Relaxed surfaces of Ag3PS4 (Pmn21)

Miller indices refer to the conventional cell with roughly a = 7.6 Å, b = 6.8 Å, c = 6.5 Å. A slab's termination, or an adsorbate's site, needn't be the most stable one. Unless it was free, the lattice is the bulk crystal's, which may come from another functional.

A (110) slab (18 Ag, 6 P and 24 S atoms), relaxed in r2SCAN+rVV10 with the first 16 atoms held:
48
Lattice="6.3622 0 0 0 10.2629 0 0 0 28.8178" pbc="T T F"
Ag 3.567 3.948 12.313
S 3.759 1.467 12.738
Ag 6.175 2.192 12.737
S 0.93 4.419 12.826
Ag 2.994 7.662 13.105
S 0.578 7.6 13.828
S 4.29 5.591 14.101
P 6.336 5.654 14.169
P 3.155 0.963 14.649
S 1.109 1.025 14.716
S 3.759 9.279 14.99
Ag 6.175 9.217 15.713
S 4.111 2.197 15.992
Ag 2.994 4.424 16.081
S 0.578 5.149 16.08
Ag 0.385 2.668 16.505
S 0.481 10.104 7.3
S 3.809 7.157 7.684
Ag 2.771 9.4 7.853
Ag 6.114 7.947 8.281
S 0.47 2.963 8.372
S 4.133 1.12 8.594
P 6.192 1.067 8.802
Ag 2.744 3.065 9.288
P 3.233 6.733 9.596
S 1.193 6.551 9.721
S 4.107 4.921 10.069
Ag 0.23 4.218 10.485
Ag 2.869 0.208 10.664
S 0.386 0.492 10.736
S 3.964 8.154 10.912
Ag 0.182 8.235 11.364
Ag 3.363 8.644 17.454
S 0.783 8.725 17.906
S 3.567 6.124 18.082
Ag 6.05 6.408 18.154
Ag 3.411 2.398 18.333
S 0.926 1.695 18.749
S 4.374 0.065 19.097
P 0.052 10.146 19.222
Ag 5.925 3.551 19.529
P 3.011 5.549 20.015
S 0.951 5.496 20.224
S 3.652 3.653 20.446
Ag 2.932 8.932 20.537
Ag 5.953 7.479 20.965
S 0.628 9.722 21.133
S 3.662 6.774 21.518

A (101) slab (18 Ag, 6 P and 24 S atoms), relaxed in r2SCAN+rVV10 with the first 18 atoms held:
48
Lattice="6.9444 0 0 0 9.8782 0 0 0 29.0006" pbc="T T F"
Ag 5.834 1.801 12.067
Ag 1.11 6.74 12.067
S 1.319 1.335 12.62
S 5.626 6.274 12.62
Ag 1.986 3.851 13.045
Ag 4.958 8.79 13.045
S 4.469 3.294 13.576
S 2.476 8.233 13.576
P 1.411 0.017 14.185
P 5.534 4.956 14.185
S 0.413 4.34 14.917
S 6.531 9.279 14.917
Ag 4.958 1.328 15.08
Ag 1.986 6.267 15.08
S 2.476 0.901 15.72
S 4.469 5.84 15.72
Ag 1.11 2.642 16.934
Ag 5.834 7.581 16.934
S 5.506 0.265 7.535
S 1.144 5.405 7.744
Ag 0.636 1.348 7.89
S 4.616 7.249 8.534
S 2.538 2.532 8.678
Ag 5.025 2.503 8.796
Ag 2.206 7.544 8.776
P 5.512 8.942 9.223
P 1.453 4.241 9.3
S 0.402 8.542 10.085
Ag 2.066 0.532 10.247
S 6.655 3.589 10.248
Ag 5.026 5.447 10.182
S 4.495 0.002 10.788
S 2.552 5.049 10.863
S 5.573 2.228 17.488
S 1.338 7.157 17.496
Ag 1.781 9.651 17.925
Ag 4.985 4.702 17.986
S 4.389 9.141 18.241
S 2.427 4.216 18.463
P 5.396 0.863 19.04
P 1.507 5.956 19.17
Ag 4.688 7.11 19.647
Ag 1.954 2.119 19.711
S 0.286 0.325 19.876
S 6.531 5.527 19.935
Ag 6.21 3.209 20.439
S 4.331 1.581 20.632
S 2.479 6.74 20.716
